Relaxed crystal structures

Sr3Ag4Ge4 (Immm), relaxed in r2SCAN:
{"group": "Immm", "cell": {"a": 4.459, "b": 4.496, "c": 26.175}, "sites": [["Sr", "2a", 0, 0, 0], ["Sr", "4j", 0.5, 0, 0.3505], ["Ag", "4i", 0, 0, 0.2505], ["Ag", "4j", 0.5, 0, 0.096], ["Ge", "4i", 0, 0, 0.4532], ["Ge", "4j", 0.5, 0, 0.1946]]}

Sr3Ag4Si4 (Immm), relaxed in r2SCAN:
{"group": "Immm", "cell": {"a": 4.456, "b": 4.422, "c": 25.45}, "sites": [["Sr", "2a", 0, 0, 0], ["Sr", "4j", 0.5, 0, 0.3511], ["Ag", "4i", 0, 0, 0.2499], ["Ag", "4j", 0.5, 0, 0.0963], ["Si", "4i", 0, 0, 0.4541], ["Si", "4j", 0.5, 0, 0.1959]]}

Sr3Ag4Sn4 (Immm), relaxed in r2SCAN:
{"group": "Immm", "cell": {"a": 4.624, "b": 4.773, "c": 27.667}, "sites": [["Sr", "2a", 0, 0, 0], ["Sr", "4j", 0.5, 0, 0.3485], ["Ag", "4i", 0, 0, 0.2514], ["Ag", "4j", 0.5, 0, 0.097], ["Sn", "4i", 0, 0, 0.4492], ["Sn", "4j", 0.5, 0, 0.1952]]}

Sr3Ag4Zn4 (Immm), relaxed in r2SCAN:
{"group": "Immm", "cell": {"a": 4.36, "b": 4.513, "c": 26.883}, "sites": [["Sr", "2a", 0, 0, 0], ["Sr", "4j", 0.5, 0, 0.3519], ["Ag", "4i", 0, 0, 0.2509], ["Ag", "4j", 0.5, 0, 0.0987], ["Zn", "4i", 0, 0, 0.4522], ["Zn", "4j", 0.5, 0, 0.1966]]}

Sr3Ag4Al4 (Immm), relaxed in r2SCAN:
{"group": "Immm", "cell": {"a": 4.579, "b": 4.6, "c": 26.18}, "sites": [["Sr", "2a", 0, 0, 0], ["Sr", "4j", 0.5, 0, 0.3503], ["Ag", "4i", 0, 0, 0.2487], ["Ag", "4j", 0.5, 0, 0.1003], ["Al", "4i", 0, 0, 0.4497], ["Al", "4j", 0.5, 0, 0.2013]]}

Sr3Cu4Ag4 (Immm), relaxed in r2SCAN:
{"group": "Immm", "cell": {"a": 4.235, "b": 4.38, "c": 26.641}, "sites": [["Sr", "2a", 0, 0, 0], ["Sr", "4j", 0.5, 0, 0.3521], ["Ag", "4i", 0, 0, 0.2509], ["Ag", "4j", 0.5, 0, 0.0972], ["Cu", "4i", 0, 0, 0.455], ["Cu", "4j", 0.5, 0, 0.1938]]}

Sr3Ag8 (Immm), relaxed in r2SCAN:
{"group": "Immm", "cell": {"a": 4.125, "b": 4.636, "c": 28.898}, "sites": [["Sr", "2a", 0, 0, 0], ["Sr", "4j", 0.5, 0, 0.3541], ["Ag", "4i", 0, 0, 0.255], ["Ag", "4j", 0.5, 0, 0.0968], ["Ag", "4i", 0, 0, 0.4524], ["Ag", "4j", 0.5, 0, 0.1909]]}
